Relaxed surfaces of Cu2BeSnS4 (I-4)

Miller indices refer to the conventional cell with roughly a = 5.3 Å, c = 10.4 Å. A slab's termination, or an adsorbate's site, needn't be the most stable one. Unless it was free, the lattice is the bulk crystal's, which may come from another functional.

A (100) slab (4 Be, 8 Cu, 16 S and 4 Sn atoms), relaxed in r2SCAN:
32
Lattice="5.3402 0 0 0 10.4195 0 0 0 24.8577" pbc="T T F"
S 2.325 1.777 7.023
S 3.814 3.275 7.215
Sn 3.406 10.181 8.207
Cu 3.035 4.723 8.691
Be 4.959 2.763 8.823
Cu 5.08 8.247 9.095
S 1.185 3.844 9.62
S 3.763 6.595 9.709
S 1.561 9.19 9.806
S 4.143 1.367 9.972
Be 2.611 7.88 11.033
Cu 2.579 2.655 11.057
Cu 0.137 10.368 11.134
Sn 5.28 5.272 11.151
S 4.027 8.992 12.287
S 1.46 6.695 12.367
S 1.21 1.485 12.491
S 3.983 3.782 12.571
Sn 2.73 0.062 13.707
Cu 2.533 5.158 13.724
Be 0.059 2.67 13.824
Cu 0.091 7.864 13.8
S 3.868 6.577 14.886
S 4.247 1.385 15.149
S 1.109 3.98 15.051
S 1.485 9.054 15.237
Cu 2.931 3.037 15.763
Be 3.052 7.973 16.035
Cu 4.975 9.933 16.166
Sn 4.604 4.971 16.651
S 4.197 8.485 17.642
S 0.345 6.987 17.835

A (100) slab (6 Be, 12 Cu, 24 S and 6 Sn atoms), relaxed in r2SCAN with the first 20 atoms held:
48
Lattice="5.3402 0 0 0 10.4195 0 0 0 30.1979" pbc="T T F"
S 3.954 8.999 12.296
S 1.468 6.63 12.378
S 1.202 1.421 12.48
S 4.056 3.789 12.562
Sn 2.67 0 13.764
Be 0 2.605 13.764
Cu 2.67 5.21 13.764
Cu 0 7.815 13.764
S 4.138 1.421 15.048
S 1.284 3.789 14.966
S 3.872 6.63 15.15
S 1.386 8.999 15.232
Cu 0 0 16.434
Cu 2.67 2.605 16.434
Sn 0 5.21 16.434
Be 2.67 7.815 16.434
S 3.954 8.999 17.636
S 1.468 6.63 17.718
S 1.202 1.421 17.82
S 4.056 3.789 17.902
S 2.327 1.75 7.021
S 3.828 3.235 7.207
Sn 3.391 10.156 8.227
Cu 3.059 4.691 8.681
Be 4.978 2.718 8.811
Cu 5.056 8.229 9.079
S 1.217 3.786 9.607
S 3.764 6.567 9.712
S 1.542 9.141 9.808
S 4.142 1.347 9.976
Cu 2.6 2.622 11.099
Sn 5.319 5.242 11.099
Be 2.597 7.853 11.057
Cu 0.112 10.315 11.128
Sn 2.691 0.033 19.099
Be 0.073 2.643 19.141
Cu 2.558 5.105 19.07
Cu 0.07 7.832 19.099
S 3.868 6.556 20.222
S 1.128 3.932 20.39
S 4.246 1.357 20.486
S 1.453 8.996 20.591
Cu 2.954 3.019 21.119
Be 3.032 7.928 21.387
Cu 4.951 9.901 21.517
Sn 4.619 4.946 21.971
S 4.182 8.445 22.99
S 0.343 6.96 23.177
